Relaxed surfaces of Cr2BeO4 (Pnma)

Miller indices refer to the conventional cell with roughly a = 9.8 Å, b = 5.7 Å, c = 4.5 Å. A slab's termination, or an adsorbate's site, needn't be the most stable one. Unless it was free, the lattice is the bulk crystal's, which may come from another functional.

A (011) slab (12 Be, 24 Cr and 48 O atoms, net moment 0.1 μB), relaxed in r2SCAN with the first 36 atoms held:
84
Lattice="7.257 0 0 0 9.8048 0 0 0 24.9934" pbc="T T F"
Cr 4.729 2.267 10.627
Cr 1.101 2.635 10.627
O 6.666 6.503 10.687
O 3.038 8.204 10.687
O 6.609 1.601 10.759
O 2.98 3.301 10.759
Be 0.898 5.811 10.894
Be 4.526 8.896 10.894
O 4.077 0.6 11.454
O 0.448 4.303 11.454
Cr 5.827 4.908 11.534
Cr 2.199 9.799 11.534
O 3.948 5.502 11.613
O 0.32 9.205 11.613
Be 7.124 0.908 12.171
Be 3.495 3.994 12.171
O 1.401 6.5 12.31
O 5.029 8.207 12.31
O 1.357 1.598 12.364
O 4.985 3.305 12.364
Cr 3.277 7.169 12.425
Cr 6.906 7.538 12.425
O 6.282 5.813 13.222
O 2.654 8.894 13.222
Cr 4.395 0.006 13.308
Cr 0.766 4.897 13.308
O 6.141 0.911 13.397
O 2.512 3.992 13.397
Cr 1.864 2.267 14.174
Cr 5.493 2.635 14.174
O 3.801 6.503 14.234
O 0.173 8.204 14.234
O 3.744 1.601 14.306
O 0.115 3.301 14.306
Be 5.29 5.811 14.441
Be 1.661 8.896 14.441
O 2.245 6.549 7.18
O 5.874 8.158 7.18
Be 3.567 5.822 7.478
Be 7.196 8.886 7.478
O 6.868 0.536 7.885
O 3.239 4.366 7.885
Cr 1.396 4.989 8.05
O 6.778 5.46 8.059
O 3.149 9.248 8.059
Cr 5.024 9.718 8.05
O 4.266 6.5 8.739
O 0.637 8.207 8.739
Be 2.912 0.758 8.829
Be 6.54 4.144 8.829
Cr 6.134 7.121 8.81
Cr 2.506 7.586 8.81
O 4.267 1.486 8.919
O 0.639 3.417 8.919
Cr 7.246 0.025 9.708
Cr 3.618 4.877 9.708
O 1.888 5.839 9.683
O 5.516 8.868 9.683
O 1.751 0.914 9.851
O 5.38 3.989 9.851
O 1.21 0.59 15.023
O 4.838 4.312 15.023
Cr 2.947 4.934 15.111
Cr 6.576 9.773 15.111
O 1.069 5.537 15.192
O 4.698 9.17 15.192
Be 4.227 0.848 15.737
Be 0.599 4.055 15.737
O 5.732 1.563 15.911
O 2.103 3.339 15.911
O 5.766 6.519 15.874
Cr 0.336 7.244 15.866
Cr 3.964 7.463 15.866
O 2.138 8.189 15.874
Cr 1.494 0.08 16.828
Cr 5.123 4.823 16.828
O 3.464 5.82 16.78
O 7.092 8.887 16.78
O 3.286 0.821 16.996
O 6.914 4.081 16.996
Cr 6.361 2.387 17.492
Cr 2.732 2.516 17.492
O 0.901 1.673 17.759
O 4.53 3.229 17.759

A (100) slab (8 Be, 16 Cr and 32 O atoms), relaxed in r2SCAN:
56
Lattice="4.5597 0 0 0 5.6456 0 0 0 33.5212" pbc="T T F"
Cr 4.392 1.404 7.513
O 3.496 2.901 7.815
O 3.476 5.571 7.814
Be 4.231 4.232 8.461
O 1.206 4.239 8.578
O 1.076 1.415 8.833
Cr 2.267 2.875 9.398
Cr 2.265 5.596 9.401
O 3.504 4.241 10.011
O 3.31 1.415 10.308
Be 0.316 1.412 10.389
O 1.1 0.124 11.018
O 1.108 2.695 11.018
Cr 0.017 4.227 11.673
Cr 2.31 1.404 12.04
O 3.382 2.949 12.709
O 3.393 5.518 12.712
O 1.035 4.243 13.397
Be 2.606 4.237 13.401
O 1.252 1.416 13.709
Cr 0.01 0.005 14.315
Cr 0.009 2.828 14.304
O 3.326 4.239 14.909
Be 1.97 1.414 15.217
O 3.542 1.42 15.22
O 1.195 0.126 15.91
O 1.184 2.695 15.907
Cr 2.273 4.227 16.576
Cr 4.553 1.404 16.945
O 3.475 2.949 17.611
O 3.464 5.518 17.614
O 1.262 4.243 18.301
Be 4.25 4.236 18.304
O 1.046 1.416 18.612
Cr 2.289 0.005 19.217
Cr 2.29 2.828 19.206
O 3.532 4.239 19.812
Be 0.326 1.414 20.12
O 3.314 1.42 20.124
O 1.103 0.126 20.812
O 1.113 2.695 20.809
Cr 0.03 4.227 21.481
Cr 2.297 1.404 21.848
O 3.38 2.947 22.503
O 3.388 5.518 22.503
Be 2.596 4.235 23.132
O 1.03 4.238 23.213
O 1.224 1.418 23.51
Cr 4.546 0.052 24.123
Cr 4.545 2.774 24.12
O 3.356 4.238 24.688
O 3.486 1.416 24.943
Be 1.951 1.41 25.06
O 1.216 0.078 25.706
O 1.196 2.748 25.707
Cr 2.112 4.227 26.008

A (201) slab (16 Be, 32 Cr and 64 O atoms), relaxed in r2SCAN with the first 43 atoms held:
112
Lattice="5.6456 0 0 0 13.3902 0 0 0 27.7851" pbc="T T F"
O 1.414 1.82 11.481
Be 1.412 10.248 11.832
Be 4.235 0.67 12.265
O 2.947 6.268 12.428
O 5.516 6.278 12.422
O 2.947 13.026 12.36
O 5.516 13.021 12.37
Cr 4.225 11.45 12.536
Cr 2.826 8.243 12.646
Cr 0.004 8.252 12.653
Cr 1.402 5.046 12.763
O 0.124 3.47 12.939
O 2.693 3.475 12.928
O 0.124 10.228 12.871
O 2.693 10.218 12.877
Be 1.412 2.435 13.034
Be 4.235 6.247 13.466
O 4.237 1.285 13.818
O 4.237 7.841 13.968
O 1.418 8.215 14.022
O 1.418 1.367 14.187
Cr 4.225 3.224 14.182
Cr 0.004 0.004 14.323
Cr 2.826 13.386 14.315
Cr 1.402 10.167 14.456
O 4.241 12.024 14.451
O 4.241 5.175 14.616
O 1.414 5.549 14.67
O 1.414 12.105 14.82
Be 1.412 7.143 15.171
Be 4.235 10.955 15.603
O 2.947 9.92 15.699
O 5.516 9.915 15.709
O 2.947 3.162 15.766
O 5.516 3.172 15.761
Cr 4.225 8.344 15.874
Cr 0.004 5.147 15.992
Cr 2.826 5.138 15.984
Cr 1.402 1.941 16.102
O 0.124 7.122 16.21
O 2.693 7.112 16.216
O 0.124 0.364 16.278
O 2.693 0.369 16.267
O 4.241 7.475 7.204
O 1.416 1.159 7.362
O 1.426 7.496 7.539
O 4.248 4.869 7.737
Cr 2.871 6.221 7.718
Cr 5.612 6.233 7.73
Cr 4.228 9.318 7.729
O 4.245 11.221 7.919
Cr 1.408 2.788 7.984
O 1.414 11.754 8.026
O 1.418 4.889 8.114
Be 1.411 13.324 8.316
Be 4.241 3.834 8.88
O 2.992 2.742 9.031
O 5.484 2.737 9.051
O 2.947 9.336 9.13
O 5.519 9.347 9.123
Cr 2.83 11.358 9.246
Cr 4.227 1.137 9.316
Cr 0.004 11.367 9.255
Cr 1.402 8.106 9.389
O 0.091 13.348 9.502
O 2.721 13.34 9.512
O 0.126 6.535 9.613
O 2.695 6.542 9.605
Be 1.416 5.489 9.656
Be 4.236 9.396 10.211
O 4.236 4.392 10.492
O 4.24 10.946 10.643
O 1.421 11.33 10.679
O 1.418 4.46 10.844
Cr 4.225 6.319 10.86
Cr 0.002 3.122 11.002
Cr 2.826 3.112 10.988
O 4.242 1.744 11.123
Cr 1.402 13.249 11.078
O 4.242 8.267 11.287
O 1.415 8.644 11.331
Be 1.411 12.723 16.344
Be 4.235 3.149 16.773
O 4.239 11.566 17.157
O 4.236 4.724 17.28
O 1.419 5.094 17.361
Cr 4.222 0.089 17.508
O 1.42 11.641 17.479
Cr 2.846 10.262 17.671
Cr 5.634 10.274 17.685
O 4.243 8.906 17.819
O 4.244 2.036 17.903
Cr 1.405 7.025 17.86
O 1.416 2.436 18.036
O 1.417 8.986 18.205
Be 1.412 4.106 18.619
Be 4.234 7.623 18.704
O 2.984 6.784 19.003
O 5.482 6.778 19.002
O 5.528 0.071 19.14
Cr 4.23 5.255 19.115
O 2.925 0.069 19.153
Cr 2.906 2.166 19.28
Cr 5.57 2.167 19.282
Cr 1.402 12.167 19.301
O 0.048 3.995 19.477
O 2.781 3.992 19.475
Be 1.418 9.792 19.57
O 0.173 10.696 19.609
O 2.652 10.714 19.582
Be 4.23 0.244 19.994
O 4.236 1.666 20.595

A (111) slab (16 Be, 32 Cr and 64 O atoms, net moment 1.2 μB), relaxed in r2SCAN with the first 42 atoms held:
112
Lattice="7.257 0 0 2.865 10.4267 0 0 0 27.6694" pbc="T T F"
Be 7.391 9.186 11.623
O 4.266 6.451 12.139
O 6.609 1.165 12.35
O 5.377 3.722 12.308
O 3.185 9.232 12.404
Cr 4.729 1.836 12.452
Cr 3.631 4.604 12.532
Cr 6.142 7.041 12.475
Cr 5.064 9.817 12.532
Cr 1.101 2.183 12.577
Cr 2.514 7.388 12.601
O 7.894 8.056 12.72
O 6.942 10.414 12.663
O 1.89 5.495 12.763
O 2.98 2.764 12.928
Be 7.124 0.033 13.441
O 5.519 8.392 13.811
O 1.357 0.616 13.858
O 7.705 3.469 13.922
Be 8.155 5.078 13.908
O 6.666 5.799 13.95
Cr 5.827 4.011 14.203
Cr 7.26 9.225 14.204
O 4.985 2.221 14.439
Be 3.495 2.935 14.491
O 3.948 4.543 14.48
O 3.038 7.398 14.528
O 9.006 10.045 14.596
Be 4.526 7.979 14.958
O 8.658 5.244 15.475
O 2.512 2.515 15.644
O 7.577 8.025 15.74
O 6.609 10.385 15.685
Cr 1.864 0.629 15.788
Cr 3.277 5.834 15.811
Cr 5.493 0.976 15.913
Cr 8.023 3.397 15.868
Cr 6.906 6.181 15.936
Cr 9.456 8.61 15.867
O 4.077 9.207 15.998
O 6.282 4.288 16.099
O 5.029 6.85 16.055
O 1.054 0.68 7.132
O 6.134 5.936 7.26
Be 6.462 7.44 7.392
O 5.152 8.241 7.352
Cr 4.27 6.476 7.604
Cr 2.624 1.179 7.664
O 2.397 6.943 7.826
O 3.477 4.698 7.859
O 8.75 9.823 7.917
O 4.467 1.964 7.965
Be 2.156 5.449 8.099
Be 2.968 10.419 8.15
O 7.141 7.66 8.814
O 8.238 4.886 8.952
O 3.16 0.019 9.072
Cr 5.059 0.611 9.084
O 2.195 2.38 9.085
Cr 6.496 5.804 9.149
Cr 9.014 8.277 9.092
Cr 3.997 3.384 9.186
Cr 7.609 3.004 9.267
Cr 5.351 8.606 9.256
O 6.899 1.232 9.351
O 4.752 6.702 9.442
O 3.504 9.303 9.357
O 5.865 3.95 9.582
Be 2.777 1.237 10.165
O 4.238 1.806 10.54
O 8.364 9.63 10.468
O 3.309 4.667 10.602
Be 3.754 6.28 10.579
O 2.275 7.005 10.632
Cr 7.243 0 10.84
Cr 8.69 5.242 10.87
O 7.838 3.444 11.122
Be 6.328 4.178 11.149
O 6.809 5.751 11.146
O 5.899 8.605 11.217
O 1.745 0.831 11.273
O 7.37 1.546 16.275
Be 7.121 9.246 16.739
Be 5.313 3.868 17.249
O 3.814 4.566 17.234
O 2.652 7.196 17.176
O 8.598 9.846 17.167
O 4.865 2.266 17.261
Cr 4.374 8.007 17.537
Cr 2.967 2.778 17.573
O 2.128 1 17.787
O 1.096 3.283 17.816
Be 0.604 1.699 17.885
O 7.396 6.323 17.89
O 6.138 8.828 17.915
Be 8.96 6.864 18.447
O 5.79 4.075 18.816
Cr 7.67 4.736 18.915
O 6.896 1.293 19.038
O 3.71 9.208 19.047
Cr 9.043 9.916 19.02
Cr 5.173 2.155 19.132
Cr 3.901 4.939 19.107
O 4.69 6.821 19.174
Cr 5.587 10.178 19.162
O 2.13 5.576 19.3
Cr 6.667 7.534 19.256
O 3.479 3.086 19.423
O 8.456 8.104 19.354
O 4.495 0.392 19.467
Be 4.413 8.151 19.959
O 5.733 8.73 20.487

A (211) slab (16 Be, 32 Cr and 64 O atoms, net moment 2 μB), relaxed in r2SCAN with the first 40 atoms held:
112
Lattice="7.257 0 0 -1.527 12.1023 0 0 0 25.9044" pbc="T T F"
O 5.286 9.608 10.846
Cr 3.202 5.486 11.024
Cr -0.426 5.785 11.24
O 1.127 1.39 11.264
O 3.85 7.339 11.406
Be 5.597 3.481 11.479
O 5.903 0.238 11.68
O 1.453 6.247 11.738
Cr 2.868 2.083 11.871
Cr 2.104 8.124 11.864
O -0.17 3.925 12.04
O 2.739 10.008 11.995
Be 0.134 0.678 12.253
O 0.363 8.917 12.332
O 4.614 2.764 12.474
Cr 4.615 10.483 12.481
Cr 0.987 10.782 12.697
O 6.178 6.651 12.888
O 3.185 0.506 13.017
O 3.458 5.308 13.04
O -0.889 11.392 12.996
Cr 5.064 1.034 13.301
Be 1.968 5.98 13.287
Cr 4.3 7.094 13.307
Be -0.629 8.201 13.318
O 6.942 1.571 13.591
O 2.217 2.79 13.615
O 5.139 8.883 13.557
O 2.421 7.529 13.72
Cr 0.338 3.407 13.898
Cr 3.966 3.705 14.114
O 3.992 11.413 14.138
O 0.985 5.259 14.28
Be 2.732 1.401 14.352
O 5.845 4.167 14.612
O 1.511 10.261 14.553
Cr 0.003 0.003 14.745
Cr -0.761 6.045 14.738
O 4.222 1.846 14.913
O -0.126 7.929 14.869
O 4.627 10.85 7.151
O 1.96 9.52 7.359
Cr 2.762 11.296 7.634
Be 6.485 0.155 7.697
Cr 3.633 5.34 7.705
Be 0.639 10.175 7.813
O 5.185 0.95 7.861
O 5.395 5.781 7.875
O 0.688 6.982 7.917
O 0.885 11.683 7.959
Cr 6.14 7.512 8.277
O 3.973 3.592 8.356
Cr 2.409 7.936 8.351
O -0.529 9.402 8.498
O 1.532 2.309 8.839
Be 1.079 5.851 8.838
O 4.337 8.302 8.838
Cr 4.975 10.209 8.941
Cr 5.632 4.187 9.019
O 2.636 6.015 9.129
O 5.633 12.084 9.122
Be 3.002 2.747 9.291
O 3.236 11.002 9.466
Cr 1.774 0.499 9.555
O 0.196 4.847 9.557
Cr 5.38 0.787 9.807
O 1.774 8.747 10.032
O 3.528 1.396 10.122
O 6.038 2.627 10.116
O 6.322 7.404 10.189
Cr 0.706 3.091 10.39
Be 4.806 8.1 10.415
Cr -0.095 9.218 10.453
Be 2.236 10.302 10.459
O 2.564 3.674 10.731
O 5.083 4.89 10.718
O 0.754 10.966 10.691
O 4.76 6.84 15.204
Be 2.988 10.739 15.172
O 1.754 0.68 15.319
Cr 1.75 8.448 15.34
Cr 5.396 8.731 15.561
O 3.323 4.575 15.761
O 0.582 3.226 15.928
O 3.522 9.313 15.881
O -1.209 10.532 15.873
Be 6.324 3.825 16.204
Cr 1.432 4.976 16.219
Be 3.768 6.119 16.181
Cr 0.661 11.067 16.23
O 2.268 6.799 16.353
O 6.578 0.741 16.474
O 2.543 11.562 16.531
O -0.468 5.43 16.602
Cr 4.684 1.376 16.713
Cr 1.17 1.563 16.901
O 1.175 9.374 17.05
O 5.347 3.128 17.189
Be 5.578 11.446 17.276
O 2.97 2.134 17.374
O 5.96 8.238 17.371
Cr 3.612 3.914 17.528
O 4.257 5.899 17.747
Cr 3.125 9.87 17.68
O -0.207 11.949 17.72
Be 0.19 8.471 17.802
Cr 6.096 6.507 17.963
O 1.949 4.775 18.065
O 4.508 10.749 18.166
Cr 2.384 6.694 18.252
O 0.549 7.197 18.596
O 3.022 8.424 18.635

A (121) slab (20 Be, 40 Cr and 80 O atoms), relaxed in r2SCAN:
140
Lattice="10.7255 0 0 3.8769 10.0942 0 0 0 26.0902" pbc="T T F"
O 4.181 3.657 7.149
O 7.284 0.256 7.541
O 9.941 1.298 7.452
O 4.423 1.127 7.718
O 11.761 7.454 8.005
O 6.651 7.859 7.956
Cr 5.336 4.505 8.11
O 9.138 8.373 8.121
Cr 7.69 9.504 8.052
Be 8.644 0.8 8.172
Be 3.817 2.532 8.224
Be 11.254 6.036 8.326
O 3.918 8.465 8.334
Cr 6.173 1.555 8.372
Cr 11.322 1.744 8.376
Cr 8.15 6.787 8.426
Cr 2.791 6.873 8.438
O 12.501 5.179 8.579
O 7.257 4.993 8.71
O 9.795 5.67 8.75
Be 5.273 7.695 8.699
O 4.657 6.13 8.755
Cr 10.897 8.951 8.861
O 7.977 2.203 9.034
O 2.459 2.42 9.106
Cr 8.894 3.884 9.072
O 5.185 3.027 9.298
O 10.655 3.13 9.515
O 12.582 9.891 9.583
O 6.135 0.387 9.881
O 7.36 9.782 9.877
O 0.591 0.719 9.996
Cr 1.692 4.012 10.107
Cr 3.567 9.051 10.138
Be 7.259 5.357 10.332
O 7.888 6.891 10.321
O 13.442 7.247 10.311
O 5.28 7.929 10.412
O 10.768 7.851 10.606
Be 4.818 0.223 10.713
Cr 7.764 1.134 10.681
Cr 2.394 1.172 10.656
Cr 4.344 6.216 10.705
Cr 9.703 6.205 10.717
Be 10.726 2.075 10.805
O 8.608 4.531 10.846
O 3.4 4.469 11.024
O 5.944 5.144 11.136
O 11.492 5.472 11.11
Be 12.098 7.034 11.109
Cr 5.081 3.33 11.241
Cr 6.975 8.389 11.279
O 4.182 1.593 11.393
O 9.376 1.869 11.571
O 1.345 2.569 11.571
O 6.807 2.506 11.807
O 8.691 9.282 11.979
O 14.2 9.248 12.17
O 6.14 9.964 12.175
O 7.453 0.103 12.357
Cr 8.493 3.39 12.514
Cr 10.419 8.461 12.512
Be 3.407 4.784 12.648
O 9.562 6.648 12.62
O 4.025 6.339 12.65
O 12.116 7.344 12.727
O 6.896 7.286 12.925
Cr 9.245 0.561 13.047
Cr 5.819 5.622 13.048
Cr 11.184 5.611 13.048
Be 4.806 9.763 12.998
Cr 3.881 0.574 13.05
Be 6.833 1.468 13.095
O 4.746 3.952 13.153
O 10.233 3.889 13.363
O 7.614 4.895 13.439
Be 8.229 6.45 13.442
O 2.083 4.584 13.483
Cr 1.205 2.777 13.566
Cr 3.134 7.846 13.563
O 11.035 1.032 13.741
O 5.505 1.263 13.926
O 8.171 1.984 13.909
O 2.929 1.952 14.114
O 4.817 8.727 14.286
O 10.292 8.666 14.508
O 12.989 9.36 14.532
O 7.456 9.639 14.701
Cr 4.649 2.842 14.793
Cr 6.547 7.902 14.838
Be 10.264 4.202 14.983
O 10.873 5.764 14.986
O 5.698 6.084 14.964
O 8.226 6.76 15.065
O 3.037 6.709 15.232
Be 11.634 9.157 15.287
Cr 10.723 0.009 15.421
Be 2.937 0.91 15.381
Cr 1.935 5.039 15.388
Cr 7.298 5.001 15.382
Cr 9.242 10.047 15.443
O 11.598 3.386 15.476
O 6.339 3.305 15.676
O 8.927 3.985 15.786
O 3.748 4.338 15.773
Be 4.378 5.877 15.76
Cr 8.05 2.191 15.936
Cr 9.928 7.232 15.971
O 7.163 0.418 16.101
O 1.628 0.732 16.222
O 4.279 1.456 16.199
O 9.757 1.339 16.508
O 11.689 8.105 16.577
O 6.452 8.214 16.773
Cr 13.449 7.338 17.01
O 9.178 8.817 17.006
O 3.65 9.013 17.064
Cr 11.438 2.28 17.214
O 6.975 5.126 17.33
Be 6.368 3.556 17.389
O 12.568 5.549 17.353
O 4.363 6.232 17.38
O 9.861 6.054 17.491
O 7.722 2.782 17.742
Cr 3.498 4.421 17.663
Cr 8.836 4.375 17.661
Cr 11.04 9.499 17.723
Cr 5.448 9.659 17.736
Be 11.102 5.193 17.76
Be 9.831 0.335 17.915
O 2.463 2.86 17.947
Be 7.805 8.727 17.864
Cr 3.934 1.771 18.015
Cr 6.278 6.751 17.983
O 10.586 3.777 18.091
O 5.004 3.392 18.154
O 3.324 0.053 18.355
O 0.475 0.876 18.536
O 12.42 9.941 18.65
O 7.411 7.622 18.95

A (101) slab (12 Be, 24 Cr and 48 O atoms), relaxed in r2SCAN:
84
Lattice="5.6456 0 0 0 10.8132 0 0 0 26.8706" pbc="T T F"
Be 4.24 10.661 7.314
O 2.992 9.81 7.549
O 5.481 9.806 7.58
O 1.414 5.413 7.932
O 4.242 4.878 8.004
Be 1.412 6.938 8.076
O 4.239 1.099 8.289
Cr 4.227 8.517 8.309
Cr 4.219 3.033 8.399
O 1.426 1.27 8.768
O 0.112 7.362 8.853
O 2.705 7.359 8.867
Cr 2.78 0 9.242
Cr 0.053 0.025 9.251
Cr 2.839 5.387 9.254
Cr 5.637 5.398 9.258
O 2.949 3.443 9.739
O 5.507 3.449 9.724
O 4.243 9.586 9.871
O 1.414 9.743 10.163
Cr 1.401 2.335 10.384
Cr 1.402 7.789 10.431
O 1.419 5.809 10.598
O 4.239 5.431 10.685
Be 4.234 3.811 10.762
O 0.119 0.941 11.045
O 2.697 0.942 11.036
Be 4.234 8.905 11.287
Be 1.413 10.799 11.451
O 2.946 7.944 11.679
O 5.516 7.942 11.691
Be 1.411 5.133 12.023
O 4.241 3.089 12.132
O 1.412 3.464 12.052
Cr 4.225 1.098 12.31
Cr 4.224 6.493 12.339
O 4.237 9.959 12.569
O 1.417 10.146 12.885
O 0.124 5.438 13.031
O 2.692 5.43 13.039
Cr 0.002 3.49 13.439
Cr 2.825 3.478 13.432
Cr 0.003 8.896 13.438
Cr 2.826 8.885 13.432
O 2.946 1.53 13.839
O 5.515 1.538 13.831
O 4.24 7.635 13.985
O 1.414 7.822 14.302
Cr 1.401 0.475 14.532
Cr 1.402 5.87 14.56
O 1.418 3.879 14.738
Be 4.234 1.835 14.848
O 4.235 3.504 14.818
O 0.123 9.837 15.191
O 2.693 9.839 15.179
Be 4.236 6.982 15.419
Be 1.412 8.876 15.584
O 2.942 6.027 15.825
O 5.519 6.026 15.835
Be 1.412 3.157 16.108
O 1.416 1.537 16.185
O 4.242 1.159 16.272
Cr 4.224 9.992 16.439
Cr 4.224 4.633 16.486
O 4.237 8.038 16.708
O 1.42 8.195 17
O 0.127 3.525 17.131
O 2.684 3.518 17.147
Cr 0.016 1.581 17.617
Cr 2.815 1.57 17.612
Cr 2.875 6.943 17.62
Cr 5.603 6.967 17.628
O 2.935 10.419 18.017
O 5.527 10.422 18.004
O 4.249 5.698 18.102
Cr 1.396 3.935 18.471
O 1.416 5.869 18.582
Cr 1.404 9.264 18.561
Be 4.235 0.03 18.794
O 4.237 1.555 18.938
O 1.42 2.09 18.866
O 0.169 7.971 19.322
O 2.658 7.975 19.29
Be 1.418 7.12 19.556
